Relaxed structures: AgHg2AlS4

In AgHg2AlS4, every Hg atom was replaced by Mg, Zn or Cd. Each began in the structure of AgHg2AlS4, and the atoms and the lattice relaxed within its symmetry.

AgHg2AlS4 (I-42m), relaxed in r2SCAN (our DFT code):
{"group": "I-42m", "cell": {"a": 5.836, "c": 11.057}, "sites": [["Ag", "2a", 0, 0, 0], ["Al", "2b", 0, 0, 0.5], ["Hg", "4d", 0, 0.5, 0.25], ["S", "8i", 0.2283, 0.2283, 0.6135]]}

AgHg2AlS4 (I-42m), relaxed in vdW-DF3-opt1 (Quantum ESPRESSO):
{"group": "I-42m", "cell": {"a": 5.791, "c": 11.113}, "sites": [["Ag", "2a", 0, 0, 0], ["Al", "2b", 0, 0, 0.5], ["Hg", "4d", 0, 0.5, 0.25], ["S", "8i", 0.2311, 0.2311, 0.6127]]}

AgHg2AlS4 (I-42m), relaxed in r2SCAN+D4 (our DFT code):
{"group": "I-42m", "cell": {"a": 5.816, "c": 11.002}, "sites": [["Ag", "2a", 0, 0, 0], ["Al", "2b", 0, 0, 0.5], ["Hg", "4d", 0, 0.5, 0.25], ["S", "8i", 0.2287, 0.2287, 0.6135]]}

AgMg2AlS4 (I-42m), relaxed in r2SCAN (our DFT code):
{"group": "I-42m", "cell": {"a": 5.718, "c": 10.749}, "sites": [["Ag", "2a", 0, 0, 0], ["Al", "2b", 0, 0, 0.5], ["Mg", "4d", 0, 0.5, 0.25], ["S", "8i", 0.2264, 0.2264, 0.6228]]}

AgMg2AlS4 (I-42m), relaxed in r2SCAN+D4 (our DFT code):
{"group": "I-42m", "cell": {"a": 5.699, "c": 10.7}, "sites": [["Ag", "2a", 0, 0, 0], ["Al", "2b", 0, 0, 0.5], ["Mg", "4d", 0, 0.5, 0.25], ["S", "8i", 0.2268, 0.2268, 0.6229]]}

AgZn2AlS4 (I-42m), relaxed in r2SCAN+D4 (our DFT code):
{"group": "I-42m", "cell": {"a": 5.517, "c": 10.59}, "sites": [["Ag", "2a", 0, 0, 0], ["Al", "2b", 0, 0, 0.5], ["S", "8i", 0.2295, 0.2295, 0.6289], ["Zn", "4d", 0, 0.5, 0.25]]}

AgCd2AlS4 (I-42m), relaxed in r2SCAN (our DFT code):
{"group": "I-42m", "cell": {"a": 5.817, "c": 10.999}, "sites": [["Ag", "2a", 0, 0, 0], ["Al", "2b", 0, 0, 0.5], ["Cd", "4d", 0, 0.5, 0.25], ["S", "8i", 0.2271, 0.2271, 0.6157]]}

AgCd2AlS4 (I-42m), relaxed in vdW-DF3-opt1 (Quantum ESPRESSO):
{"group": "I-42m", "cell": {"a": 5.765, "c": 11.011}, "sites": [["Ag", "2a", 0, 0, 0], ["Al", "2b", 0, 0, 0.5], ["Cd", "4d", 0, 0.5, 0.25], ["S", "8i", 0.2299, 0.2299, 0.6152]]}

AgCd2AlS4 (I-42m), relaxed in r2SCAN+D4 (our DFT code):
{"group": "I-42m", "cell": {"a": 5.797, "c": 10.946}, "sites": [["Ag", "2a", 0, 0, 0], ["Al", "2b", 0, 0, 0.5], ["Cd", "4d", 0, 0.5, 0.25], ["S", "8i", 0.2275, 0.2275, 0.6157]]}

AgCd2AlS4 (I-42m), held on the lattice of AgHg2AlS4, relaxed in r2SCAN (our DFT code):
{"group": "I-42m", "cell": {"a": 5.836, "c": 11.057}, "sites": [["Ag", "2a", 0, 0, 0], ["Al", "2b", 0, 0, 0.5], ["Cd", "4d", 0, 0.5, 0.25], ["S", "8i", 0.2267, 0.2267, 0.6158]]}

AgCd2AlS4 (I-42m), held on the lattice of AgHg2AlS4, relaxed in PBEsol (our DFT code):
{"group": "I-42m", "cell": {"a": 5.751, "c": 11.09}, "sites": [["Ag", "2a", 0, 0, 0], ["Al", "2b", 0, 0, 0.5], ["Cd", "4d", 0, 0.5, 0.25], ["S", "8i", 0.2308, 0.2308, 0.6156]]}

AgCd2AlS4 (I-42m), held on the lattice of AgHg2AlS4, relaxed in r2SCAN+D4 (our DFT code):
{"group": "I-42m", "cell": {"a": 5.816, "c": 11.002}, "sites": [["Ag", "2a", 0, 0, 0], ["Al", "2b", 0, 0, 0.5], ["Cd", "4d", 0, 0.5, 0.25], ["S", "8i", 0.2271, 0.2271, 0.6157]]}

AgCd2AlS4 (I-42m), held on the lattice of AgHg2AlS4, relaxed in HSE06 (VASP):
{"group": "I-42m", "cell": {"a": 5.844, "c": 11.076}, "sites": [["Ag", "2a", 0, 0, 0], ["Al", "2b", 0, 0, 0.5], ["Cd", "4d", 0, 0.5, 0.25], ["S", "8i", 0.2258, 0.2258, 0.6159]]}
